Relaxed structures from a DFT study of an O vacancy holding one H in amorphous In-Sn-Zn oxide (In:Sn:Zn = 3:1:2)

They can include metastable forms and reference structures, such as a clean host or a free molecule. Learned potentials proposed many of the starting structures, and made any amorphous part.

A periodic cell (HIn30O84Sn10Zn20, charge +1), relaxed in r2SCAN:
145
Lattice="12.2567 0 0 0 12.2567 0 0 0 12.2567" pbc="T T T"
O 4.41 4.231 0.007
O 7.771 3.436 0.122
O 7.568 9.233 0.113
O 9.374 0.931 0.345
Zn 2.594 3.284 0.256
O 9.744 6.2 0.306
In 11.586 10.327 0.263
Zn 7.778 7.047 0.454
O 11.139 3.351 0.653
O 5.881 6.506 0.822
In 5.523 9.372 0.826
O 1.041 9.08 1.005
O 0.159 12.238 0.967
Sn 7.614 1.497 1.12
Sn 9.379 4.329 1.099
O 0.253 6.258 1.088
Sn 6.093 4.383 1.254
O 3.829 0.622 1.693
Zn 10.297 7.505 1.679
O 10.318 9.652 1.692
In 10.862 1.251 1.818
O 3.086 6.513 1.856
In 8.274 10.021 1.931
O 7.812 5.143 2.039
In 2.004 11.789 1.981
O 1.962 3.493 2.075
In 0.11 4.404 2.108
O 6.219 2.55 2.225
Sn 1.287 7.522 2.32
O 8.408 7.8 2.332
O 7.545 12.065 2.269
H 2.986 10.313 2.441
O 9.119 2.532 2.457
Zn 5.367 6.945 2.759
O 5.514 8.998 2.838
O 10.431 4.941 2.949
O 5.222 4.929 3.002
O 11.562 7.823 3.197
In 3.181 4.785 3.291
In 4.834 1.269 3.356
O 11.753 2.553 3.405
O 10.455 12.104 3.482
O 1.068 5.724 3.714
Zn 8.18 6.218 3.67
O 1.669 0.525 3.827
In 10.766 9.821 3.802
O 2.304 8.222 3.933
Zn 1.537 2.443 3.987
O 8.406 10.174 4.028
In 3.676 9.875 4.086
O 3.6 2.792 4.171
Sn 9.924 3.25 4.244
In 8.375 0.12 4.299
O 0.434 10.345 4.314
O 6.478 6.858 4.447
Zn 12.121 0.022 4.53
Zn 6.578 3.384 4.496
In 11.238 6.244 4.548
O 4.544 11.783 4.544
O 6.55 1.378 4.681
O 8.237 4.356 4.735
In 6.883 8.888 4.758
O 9.389 6.874 5.324
O 9.35 1.711 5.403
O 3.509 5.503 5.382
In 2.021 6.908 5.521
O 4.853 8.843 5.453
Zn 2.477 0.126 5.691
O 10.801 4.369 5.724
O 1.503 3.136 5.883
O 10.613 9.753 5.919
O 5.554 3.928 6.132
In 5.448 6.14 6.106
O 2.693 10.465 6.094
In 5.597 0.263 6.306
In 3.561 3.288 6.309
O 0.105 6.507 6.308
In 0.621 9.957 6.421
O 0.505 12.214 6.401
O 8.114 11.871 6.49
In 8.906 5.23 6.695
O 7.583 8.776 6.687
O 3.725 1.188 6.761
In 0.3 4.426 6.906
In 9.587 8.272 7.041
Zn 9.947 11.138 7.046
O 2.294 8.131 7.174
Sn 3.983 9.321 7.217
Sn 8.686 1.503 7.424
O 6.968 5.709 7.549
O 5.371 10.781 7.602
O 6.627 1.475 7.7
O 8.582 3.464 7.708
O 4.817 7.402 7.739
Zn 6.543 3.619 7.783
Zn 7.368 10.37 7.756
O 10.383 0.528 7.869
O 12.003 8.893 8.043
In 0.078 1.136 8.112
O 1.675 5.591 8.247
O 9.763 6.531 8.206
Zn 0.076 7.012 8.333
O 9.355 9.878 8.531
O 0.125 3.206 8.601
Zn 3.387 1.266 8.739
O 3.554 3.273 8.683
O 1.725 0.37 9.035
In 3.066 7.038 8.958
In 6.41 6.853 9.219
O 3.54 9.352 9.286
Zn 1.917 3.998 9.369
O 8.639 1.602 9.649
Zn 11.185 9.616 9.628
O 6.356 3.321 9.71
O 6.729 8.84 9.693
O 7.288 11.314 9.689
O 4.622 0.303 9.907
In 6.601 1.108 9.864
In 5.263 10.435 9.866
O 11.755 6.257 10.03
O 4.604 6.007 10.093
Zn 4.677 4.027 10.212
Zn 8.182 3.511 10.266
Sn 9.779 6.371 10.331
O 11.687 1.276 10.488
Sn 8.414 9.75 10.477
O 9.841 4.329 10.553
Zn 9.846 0.545 10.715
In 11.629 3.352 10.715
O 7.788 6.307 10.704
O 9.918 8.362 10.699
O 0.445 10.317 10.745
O 2.163 7.202 10.873
In 1.185 0.243 11.034
O 10.008 10.904 11.088
O 1.287 4.169 11.214
In 2.241 9.308 11.386
O 2.78 1.696 11.495
Zn 0.691 6.12 11.494
O 5.38 10.993 11.909
Sn 4.285 0.42 11.999
O 6.156 1.306 11.971
In 3.932 6.46 12.117
O 4.053 8.53 12.052
O 2.618 11.329 12.095

A periodic cell (HIn30O84Sn10Zn20, charge +1), relaxed in HSE06:
145
Lattice="12.2567 0 0 0 12.2567 0 0 0 12.2567" pbc="T T T"
O 7.768 3.439 0.144
O 7.566 9.253 0.116
Zn 2.593 3.306 0.247
O 9.678 6.139 0.286
In 11.567 10.357 0.291
O 9.375 0.966 0.363
Zn 7.79 7.041 0.405
O 11.095 3.382 0.654
O 5.904 6.504 0.778
In 5.531 9.381 0.799
O 1.003 9.078 1.025
O 0.148 12.249 0.991
Sn 7.606 1.486 1.132
O 0.116 6.311 1.085
Sn 9.34 4.315 1.164
Sn 6.072 4.381 1.27
O 3.865 0.594 1.687
O 2.912 6.432 1.724
Zn 10.334 7.451 1.66
O 10.332 9.65 1.722
In 10.845 1.249 1.842
In 8.289 9.972 1.948
In 2.017 11.839 1.967
O 1.916 3.5 2.065
In 0.084 4.431 2.073
O 7.773 5.109 2.093
O 6.194 2.536 2.193
Sn 1.251 7.513 2.307
O 8.438 7.769 2.305
O 7.599 12.056 2.273
H 2.945 10.324 2.447
O 9.111 2.537 2.484
Zn 5.513 6.973 2.736
O 5.566 9.007 2.804
O 5.138 5.03 2.919
O 10.422 4.945 2.97
In 3.142 4.819 3.248
O 11.564 7.817 3.23
In 4.818 1.305 3.35
O 11.735 2.559 3.394
O 10.47 12.089 3.503
O 1.053 5.721 3.691
Zn 8.21 6.216 3.69
O 1.654 0.54 3.81
In 10.789 9.797 3.823
O 2.339 8.185 3.884
Zn 1.524 2.464 3.962
O 8.4 10.149 4.033
O 3.592 2.822 4.139
In 3.637 9.898 4.082
In 8.403 0.085 4.3
Sn 9.952 3.246 4.26
O 0.44 10.322 4.365
Zn 12.14 0 4.543
O 6.509 6.869 4.477
O 4.466 11.834 4.547
In 11.252 6.236 4.566
O 6.542 1.308 4.68
Zn 6.735 3.236 4.724
O 8.276 4.346 4.768
In 6.872 8.902 4.774
O 9.407 6.853 5.338
O 9.316 1.715 5.385
O 3.516 5.501 5.365
O 4.856 8.904 5.415
In 2.041 6.914 5.496
Zn 2.49 0.123 5.675
O 10.827 4.361 5.736
O 1.51 3.168 5.864
O 10.615 9.723 5.936
In 5.461 6.098 6.09
O 2.699 10.457 6.102
O 5.551 3.901 6.161
In 5.552 0.265 6.311
In 3.552 3.296 6.27
O 0.142 6.497 6.296
O 0.522 12.22 6.419
In 0.636 9.974 6.454
O 8.165 11.865 6.492
In 8.935 5.221 6.717
O 7.568 8.794 6.694
O 3.714 1.217 6.763
In 0.324 4.436 6.915
In 9.546 8.272 7.028
O 2.33 8.116 7.145
Zn 9.976 11.125 7.072
Sn 4.003 9.308 7.192
Sn 8.693 1.48 7.424
O 6.98 5.699 7.537
O 5.375 10.786 7.573
O 6.639 1.442 7.687
O 8.569 3.433 7.654
O 4.832 7.385 7.691
Zn 6.561 3.615 7.817
Zn 7.383 10.403 7.75
O 10.404 0.544 7.853
In 0.085 1.146 8.12
O 12.078 8.939 8.081
O 9.773 6.549 8.187
O 1.67 5.618 8.268
Zn 0.096 7.041 8.329
O 9.366 9.861 8.54
O 0.139 3.206 8.594
O 3.545 3.299 8.701
Zn 3.381 1.301 8.75
In 3.079 7.064 8.95
O 1.719 0.401 9.056
In 6.41 6.869 9.185
O 3.587 9.331 9.238
Zn 1.903 4.022 9.378
O 8.637 1.587 9.642
O 6.364 3.297 9.727
O 6.722 8.839 9.71
Zn 11.185 9.584 9.659
O 7.286 11.301 9.677
In 5.263 10.444 9.831
O 4.627 0.318 9.901
In 6.608 1.096 9.858
O 11.744 6.328 10.04
O 4.609 6.038 10.082
Zn 4.695 4.051 10.204
Zn 8.186 3.494 10.32
Sn 9.775 6.36 10.306
O 9.865 4.326 10.418
O 11.691 1.285 10.511
Sn 8.408 9.743 10.475
O 7.792 6.297 10.638
Zn 9.847 0.546 10.738
In 11.616 3.35 10.727
O 9.882 8.347 10.706
O 0.434 10.322 10.79
O 2.163 7.229 10.859
In 1.183 0.243 11.04
O 9.985 10.895 11.11
O 1.254 4.185 11.227
O 2.777 1.682 11.533
Zn 0.685 6.152 11.5
In 2.207 9.3 11.461
O 5.333 10.971 11.866
Sn 4.29 0.414 11.988
O 6.182 1.252 11.966
In 3.939 6.469 12.111
O 4.009 8.532 12.125
O 2.603 11.335 12.106
O 4.419 4.239 12.253

A periodic cell (HIn30O84Sn10Zn20, net moment 1 μB), relaxed in r2SCAN:
145
Lattice="12.2567 0 0 0 12.2567 0 0 0 12.2567" pbc="T T T"
O 7.769 3.434 0.13
O 7.568 9.165 0.097
Zn 2.602 3.302 0.247
O 9.437 1.004 0.318
O 9.647 6.141 0.251
In 11.561 10.384 0.286
Zn 7.783 7.082 0.417
O 11.121 3.418 0.634
O 5.923 6.428 0.742
O 0.198 0 0.967
In 5.462 9.312 0.972
Sn 7.66 1.498 1.139
O 0.025 6.403 1.072
O 1.158 9.213 1.127
Sn 9.343 4.333 1.156
Sn 6.079 4.359 1.248
O 2.785 6.317 1.605
Zn 10.361 7.471 1.628
O 3.853 0.464 1.749
O 10.346 9.636 1.697
In 10.897 1.259 1.832
In 8.26 9.979 1.989
In 2.007 11.61 2.022
O 1.898 3.459 2.051
In 0.092 4.46 2.062
O 7.767 5.07 2.126
O 6.211 2.529 2.231
Sn 1.25 7.53 2.298
O 8.511 7.725 2.308
H 4.443 8.195 2.348
O 7.782 12.137 2.309
O 9.147 2.554 2.464
Zn 5.34 6.912 2.717
O 6.3 9.766 2.777
O 5.116 4.976 2.916
O 10.429 4.969 2.964
In 3.113 4.777 3.238
O 11.591 7.849 3.249
In 4.815 1.277 3.36
O 11.76 2.601 3.386
O 10.584 12.125 3.498
O 1.053 5.717 3.685
Zn 8.175 6.258 3.659
O 1.661 0.518 3.828
In 10.825 9.816 3.845
Zn 1.515 2.434 3.944
O 2.328 8.174 3.879
O 3.575 2.802 4.146
O 8.673 10.159 4.114
In 3.351 10.031 4.166
In 8.484 0.069 4.328
Sn 9.956 3.253 4.254
O 6.447 6.946 4.367
O 0.527 10.306 4.403
Zn 6.718 3.222 4.636
In 11.227 6.261 4.56
O 4.37 11.889 4.618
Zn 12.175 12.253 4.592
O 6.556 1.279 4.694
In 6.847 9.022 4.678
O 8.258 4.339 4.763
O 9.363 6.853 5.323
O 4.785 8.998 5.304
O 9.366 1.711 5.409
O 3.514 5.486 5.352
In 2.025 6.893 5.497
Zn 2.467 0.205 5.747
O 10.818 4.372 5.739
O 1.5 3.151 5.857
In 5.484 6.114 6.021
O 10.729 9.694 6.025
O 5.568 3.897 6.12
O 2.683 10.543 6.225
In 5.554 0.26 6.334
In 3.552 3.308 6.284
O 0.112 6.518 6.305
O 8.193 11.849 6.532
O 0.518 12.235 6.459
O 7.503 8.815 6.616
In 0.66 9.943 6.556
In 8.935 5.202 6.71
O 3.724 1.244 6.827
In 0.319 4.433 6.912
In 9.475 8.267 6.984
O 2.328 8.152 7.095
Zn 9.999 11.1 7.107
Sn 4.047 9.323 7.166
Sn 8.699 1.464 7.45
O 6.981 5.701 7.494
O 4.825 7.391 7.637
O 5.395 10.79 7.609
O 6.631 1.442 7.707
O 8.564 3.428 7.679
Zn 6.543 3.595 7.789
Zn 7.367 10.367 7.791
O 10.406 0.508 7.922
In 0.092 1.139 8.182
O 1.669 5.618 8.244
O 9.815 6.551 8.168
O 12.176 8.912 8.224
Zn 0.004 6.998 8.35
O 9.333 9.815 8.53
O 0.148 3.219 8.608
O 3.534 3.287 8.709
Zn 3.399 1.283 8.806
In 3.041 7.097 8.922
O 1.743 0.371 9.099
In 6.379 6.838 9.16
O 3.563 9.321 9.224
Zn 1.915 4.048 9.39
O 6.743 8.819 9.61
O 8.624 1.579 9.651
O 6.337 3.288 9.709
Zn 11.172 9.595 9.684
O 7.28 11.276 9.737
O 4.625 0.255 9.947
In 6.595 1.064 9.878
O 4.565 6.014 10.03
O 11.738 6.19 10.046
In 5.259 10.356 9.952
Zn 4.668 4.028 10.205
Zn 8.146 3.494 10.303
Sn 9.754 6.332 10.306
O 9.825 4.293 10.403
O 11.71 1.298 10.503
Sn 8.399 9.701 10.512
O 7.762 6.259 10.602
Zn 9.866 0.545 10.704
In 11.618 3.385 10.715
O 9.915 8.32 10.712
O 0.453 10.321 10.812
O 2.13 7.235 10.861
In 1.206 0.259 11.102
O 10.011 10.89 11.056
O 1.281 4.198 11.241
In 2.258 9.306 11.403
Zn 0.679 6.152 11.521
O 2.822 1.67 11.559
O 4.159 8.537 11.89
Sn 4.321 0.367 12.049
O 6.193 1.266 11.998
O 5.401 10.936 11.981
In 3.949 6.468 12.075
O 2.649 11.293 12.119
O 4.409 4.214 12.229

A periodic cell (HIn30O84Sn10Zn20, net moment 1 μB), relaxed in HSE06:
145
Lattice="12.2567 0 0 0 12.2567 0 0 0 12.2567" pbc="T T T"
O 7.772 3.433 0.14
O 7.571 9.18 0.092
Zn 2.601 3.308 0.238
O 9.633 6.114 0.242
O 9.435 1.016 0.334
In 11.557 10.396 0.308
Zn 7.789 7.079 0.401
O 11.099 3.434 0.635
O 5.935 6.411 0.731
O 0.186 0.006 0.98
In 5.477 9.322 0.958
Sn 7.655 1.493 1.14
O 0.022 6.392 1.076
O 1.123 9.171 1.132
Sn 9.33 4.329 1.175
Sn 6.076 4.354 1.255
O 2.775 6.324 1.598
Zn 10.367 7.449 1.63
O 3.887 0.459 1.744
O 10.354 9.644 1.714
In 10.877 1.252 1.853
O 1.883 3.476 2.047
In 8.275 9.964 1.99
In 2.024 11.685 2.014
In 0.077 4.461 2.054
O 7.757 5.054 2.137
O 6.188 2.509 2.181
Sn 1.241 7.512 2.306
O 8.519 7.715 2.292
H 4.451 8.211 2.343
O 7.806 12.14 2.31
O 9.142 2.563 2.471
Zn 5.351 6.911 2.71
O 6.322 9.754 2.757
O 5.089 4.983 2.884
O 10.428 4.969 2.972
In 3.103 4.786 3.224
O 11.589 7.837 3.26
In 4.812 1.295 3.36
O 11.743 2.604 3.38
O 10.583 12.126 3.51
O 1.053 5.717 3.672
Zn 8.175 6.26 3.662
O 1.647 0.531 3.821
Zn 1.505 2.451 3.939
O 2.31 8.176 3.879
In 10.824 9.8 3.86
O 3.572 2.812 4.132
O 8.675 10.151 4.107
In 3.318 10.035 4.178
In 8.495 0.056 4.324
Sn 9.957 3.258 4.254
O 6.444 6.947 4.376
O 0.508 10.3 4.435
In 11.233 6.254 4.567
O 4.333 11.911 4.615
Zn 12.179 12.244 4.6
O 6.535 1.261 4.694
In 6.834 9.023 4.664
Zn 6.775 3.175 4.758
O 8.272 4.337 4.777
O 3.523 5.495 5.335
O 9.377 6.839 5.328
O 4.781 9.029 5.287
O 9.33 1.723 5.387
In 2.039 6.894 5.493
O 10.827 4.365 5.738
Zn 2.47 0.199 5.751
O 1.512 3.189 5.848
In 5.491 6.102 6.02
O 10.72 9.678 6.036
O 5.557 3.896 6.148
O 2.678 10.529 6.233
In 5.525 0.266 6.333
In 3.552 3.31 6.258
O 0.135 6.499 6.292
O 8.212 11.855 6.523
O 0.526 12.242 6.474
O 7.505 8.832 6.589
In 0.654 9.961 6.564
In 8.946 5.199 6.716
O 3.718 1.263 6.829
In 0.323 4.436 6.914
In 9.454 8.266 6.975
O 2.352 8.135 7.091
Zn 9.995 11.093 7.12
Sn 4.057 9.312 7.151
Sn 8.699 1.455 7.44
O 6.988 5.7 7.488
O 8.559 3.411 7.644
O 4.841 7.383 7.614
O 5.395 10.793 7.579
O 6.639 1.424 7.697
Zn 6.557 3.596 7.811
Zn 7.367 10.376 7.776
O 10.414 0.528 7.89
In 0.088 1.142 8.192
O 9.796 6.561 8.157
O 12.204 8.943 8.231
O 1.669 5.641 8.256
Zn 0.045 7.026 8.344
O 9.325 9.808 8.53
O 0.147 3.217 8.597
O 3.53 3.301 8.734
Zn 3.394 1.303 8.816
In 3.063 7.111 8.927
O 1.733 0.397 9.116
In 6.389 6.848 9.145
O 3.611 9.306 9.189
Zn 1.899 4.059 9.383
O 8.626 1.564 9.64
O 6.743 8.82 9.612
O 6.349 3.273 9.72
Zn 11.175 9.57 9.706
O 7.275 11.268 9.73
O 4.63 0.266 9.945
In 6.603 1.056 9.869
In 5.263 10.365 9.924
O 4.582 6.037 10.031
O 11.73 6.248 10.044
Zn 4.689 4.046 10.201
Zn 8.164 3.477 10.326
O 9.847 4.296 10.349
Sn 9.755 6.33 10.288
O 11.713 1.296 10.513
Sn 8.395 9.699 10.502
O 7.773 6.261 10.572
Zn 9.864 0.539 10.723
In 11.609 3.371 10.725
O 9.889 8.314 10.704
O 0.453 10.312 10.85
O 2.142 7.243 10.859
In 1.207 0.247 11.105
O 10.002 10.877 11.067
O 1.256 4.191 11.237
Zn 0.68 6.158 11.51
In 2.235 9.287 11.489
O 2.817 1.645 11.596
O 4.134 8.532 11.935
O 5.361 10.915 11.949
Sn 4.329 0.36 12.042
O 6.217 1.217 11.987
In 3.963 6.471 12.083
O 2.635 11.293 12.144
O 4.413 4.222 12.227

A periodic cell (HIn30O84Sn10Zn20, charge -1), relaxed in r2SCAN:
145
Lattice="12.2567 0 0 0 12.2567 0 0 0 12.2567" pbc="T T T"
O 7.784 3.438 0.128
O 7.556 9.166 0.095
O 9.446 0.99 0.327
Zn 2.611 3.275 0.259
O 9.636 6.145 0.255
In 11.598 10.361 0.314
Zn 7.776 7.091 0.405
O 11.114 3.402 0.636
O 5.933 6.404 0.72
O 1.067 9.068 1.004
In 5.429 9.332 0.978
O 0.239 12.232 1.004
Sn 7.672 1.5 1.143
O 0.013 6.335 1.073
Sn 9.349 4.335 1.169
Sn 6.086 4.353 1.238
O 2.774 6.281 1.587
Zn 10.344 7.476 1.627
O 3.844 0.624 1.712
O 10.327 9.645 1.704
In 10.917 1.232 1.838
In 8.244 9.988 1.985
O 1.91 3.441 2.058
In 0.093 4.422 2.073
O 7.768 5.064 2.136
In 2.12 11.576 2.096
O 6.236 2.542 2.239
Sn 1.229 7.488 2.279
O 8.489 7.729 2.305
H 4.458 8.14 2.316
O 7.768 12.138 2.31
O 9.151 2.543 2.469
Zn 5.373 6.899 2.711
O 6.285 9.777 2.771
O 5.128 4.969 2.915
O 10.419 4.959 2.97
In 3.119 4.775 3.239
O 11.565 7.83 3.232
In 4.837 1.287 3.372
O 11.757 2.601 3.387
O 10.565 12.129 3.51
O 1.033 5.675 3.688
Zn 8.187 6.261 3.662
O 1.654 0.557 3.894
O 2.285 8.133 3.86
In 10.789 9.803 3.86
Zn 1.522 2.452 3.97
In 3.358 10.038 4.039
O 8.645 10.164 4.116
O 3.598 2.821 4.161
In 8.481 0.083 4.335
Sn 9.957 3.246 4.258
O 6.459 6.946 4.372
O 0.459 10.292 4.43
Zn 6.701 3.257 4.596
In 11.232 6.252 4.56
Zn 12.176 12.246 4.596
O 6.603 1.313 4.698
In 6.82 9.034 4.675
O 4.422 11.931 4.652
O 8.265 4.337 4.769
O 9.365 6.849 5.322
O 4.756 9.003 5.255
O 9.402 1.708 5.434
O 3.516 5.493 5.352
In 2.019 6.896 5.488
Zn 2.495 0.195 5.723
O 10.821 4.371 5.744
O 1.505 3.182 5.868
In 5.483 6.119 6.019
O 10.689 9.673 6.044
O 5.575 3.905 6.12
O 2.672 10.531 6.168
In 5.559 0.288 6.338
In 3.556 3.313 6.293
O 0.108 6.523 6.312
In 0.649 9.949 6.549
O 8.201 11.854 6.542
O 0.5 12.216 6.484
O 7.476 8.816 6.616
In 8.939 5.198 6.708
O 3.714 1.254 6.849
In 0.316 4.442 6.93
In 9.444 8.26 6.992
O 2.325 8.149 7.093
Sn 4.032 9.341 7.122
Zn 10.006 11.097 7.122
Sn 8.712 1.466 7.458
O 6.987 5.708 7.49
O 4.832 7.409 7.62
O 5.389 10.792 7.6
O 6.643 1.451 7.715
O 8.575 3.431 7.694
Zn 6.552 3.599 7.787
Zn 7.36 10.377 7.789
O 10.403 0.496 7.961
In 0.1 1.123 8.196
O 9.806 6.548 8.17
O 12.183 8.931 8.237
O 1.67 5.622 8.252
Zn 0.024 7.02 8.353
O 9.315 9.809 8.54
O 0.15 3.211 8.618
O 3.538 3.302 8.713
Zn 3.387 1.293 8.823
In 3.055 7.108 8.909
O 1.746 0.362 9.119
In 6.382 6.848 9.152
O 3.56 9.327 9.203
Zn 1.917 4.053 9.401
O 6.736 8.824 9.617
O 8.634 1.585 9.666
O 6.347 3.299 9.708
Zn 11.171 9.608 9.698
O 7.278 11.281 9.734
O 4.639 0.264 9.939
In 6.606 1.07 9.883
In 5.248 10.363 9.941
O 4.577 6.019 10.02
O 11.745 6.214 10.047
Zn 4.673 4.03 10.205
Zn 8.157 3.502 10.303
Sn 9.761 6.336 10.306
O 9.841 4.298 10.403
O 11.716 1.292 10.522
Sn 8.395 9.706 10.516
O 7.767 6.259 10.591
Zn 9.875 0.534 10.711
In 11.624 3.374 10.728
O 9.91 8.32 10.717
O 2.142 7.221 10.846
O 0.455 10.345 10.807
In 1.212 0.249 11.13
O 10.017 10.88 11.068
O 1.282 4.192 11.249
In 2.25 9.302 11.39
O 2.831 1.685 11.503
Zn 0.688 6.151 11.526
O 4.16 8.535 11.88
Sn 4.323 0.384 12.04
O 6.208 1.277 11.996
O 5.408 10.949 11.978
In 3.951 6.464 12.07
O 2.676 11.289 12.109
O 4.413 4.205 12.223

A periodic cell (HIn30O84Sn10Zn20, charge -1), relaxed in HSE06:
145
Lattice="12.2567 0 0 0 12.2567 0 0 0 12.2567" pbc="T T T"
O 7.787 3.437 0.138
O 7.56 9.181 0.09
Zn 2.61 3.286 0.249
O 9.624 6.118 0.245
O 9.447 1.004 0.344
In 11.591 10.376 0.337
Zn 7.782 7.088 0.391
O 11.092 3.424 0.635
O 5.943 6.39 0.71
O 1.043 9.048 1.03
In 5.444 9.343 0.965
O 0.228 12.233 1.017
Sn 7.668 1.496 1.143
O 0.011 6.334 1.076
Sn 6.082 4.349 1.245
Sn 9.336 4.331 1.187
O 2.767 6.294 1.583
Zn 10.35 7.453 1.63
O 3.882 0.593 1.712
O 10.334 9.652 1.721
In 10.901 1.224 1.858
In 8.258 9.976 1.984
O 1.897 3.46 2.051
In 0.079 4.426 2.063
O 7.758 5.051 2.145
In 2.14 11.597 2.103
O 6.215 2.522 2.189
Sn 1.22 7.473 2.293
O 8.498 7.72 2.292
H 4.466 8.158 2.311
O 7.793 12.141 2.309
O 9.146 2.553 2.475
Zn 5.379 6.897 2.705
O 6.307 9.765 2.752
O 5.1 4.976 2.883
O 10.416 4.959 2.976
In 3.108 4.785 3.226
O 11.562 7.819 3.245
In 4.834 1.304 3.369
O 11.74 2.606 3.375
O 10.564 12.133 3.522
O 1.028 5.671 3.673
Zn 8.185 6.264 3.665
O 1.644 0.569 3.887
O 2.268 8.12 3.869
In 10.784 9.787 3.874
Zn 1.515 2.463 3.958
In 3.33 10.032 4.038
O 3.597 2.832 4.146
O 8.646 10.16 4.108
In 8.49 0.075 4.328
Sn 9.96 3.251 4.257
O 6.453 6.948 4.379
O 0.435 10.286 4.455
In 11.238 6.243 4.566
Zn 12.183 12.237 4.602
O 6.591 1.298 4.694
Zn 6.756 3.213 4.719
In 6.81 9.035 4.661
O 4.399 11.963 4.658
O 8.279 4.338 4.781
O 4.755 9.033 5.24
O 3.526 5.501 5.336
O 9.378 6.835 5.327
O 9.371 1.72 5.413
In 2.032 6.891 5.494
Zn 2.506 0.185 5.713
O 10.828 4.363 5.743
O 1.518 3.221 5.853
In 5.488 6.11 6.019
O 10.678 9.661 6.053
O 5.562 3.905 6.151
O 2.667 10.515 6.168
In 5.536 0.297 6.339
In 3.555 3.31 6.269
O 0.128 6.5 6.3
O 8.218 11.862 6.533
O 0.509 12.22 6.499
O 7.481 8.832 6.589
In 0.644 9.971 6.555
In 8.95 5.196 6.714
O 3.706 1.271 6.854
In 0.319 4.441 6.931
In 9.427 8.259 6.983
O 2.348 8.131 7.094
Sn 4.04 9.332 7.107
Zn 10 11.091 7.135
Sn 8.712 1.459 7.447
O 6.992 5.708 7.484
O 4.845 7.402 7.599
O 5.389 10.795 7.571
O 6.652 1.435 7.706
O 8.569 3.416 7.658
Zn 6.564 3.6 7.808
Zn 7.361 10.384 7.773
O 10.41 0.517 7.93
In 0.097 1.123 8.206
O 9.787 6.558 8.159
O 12.205 8.959 8.237
O 1.67 5.643 8.262
Zn 0.061 7.045 8.347
O 9.308 9.804 8.539
O 0.149 3.206 8.605
O 3.532 3.313 8.738
Zn 3.381 1.308 8.833
In 3.075 7.123 8.916
O 1.732 0.387 9.143
In 6.391 6.857 9.138
O 3.606 9.316 9.168
Zn 1.9 4.063 9.393
O 6.736 8.825 9.618
O 8.634 1.572 9.656
O 6.358 3.284 9.719
Zn 11.176 9.581 9.718
O 7.273 11.273 9.727
O 4.644 0.275 9.939
In 6.612 1.063 9.876
In 5.253 10.373 9.912
O 4.591 6.043 10.023
O 11.735 6.271 10.045
Zn 4.692 4.048 10.201
Zn 8.175 3.486 10.326
O 9.861 4.302 10.345
Sn 9.76 6.335 10.288
O 11.718 1.292 10.536
Sn 8.391 9.705 10.506
O 7.777 6.259 10.56
Zn 9.873 0.53 10.73
In 11.614 3.362 10.736
O 9.882 8.314 10.707
O 2.153 7.233 10.845
O 0.452 10.328 10.846
In 1.211 0.243 11.143
O 10.005 10.869 11.077
O 1.256 4.188 11.242
O 2.828 1.664 11.542
Zn 0.686 6.159 11.515
In 2.231 9.287 11.47
O 4.134 8.531 11.925
O 5.372 10.928 11.944
Sn 4.329 0.374 12.036
O 6.231 1.227 11.987
In 3.962 6.469 12.08
O 2.663 11.29 12.125
O 4.418 4.215 12.221
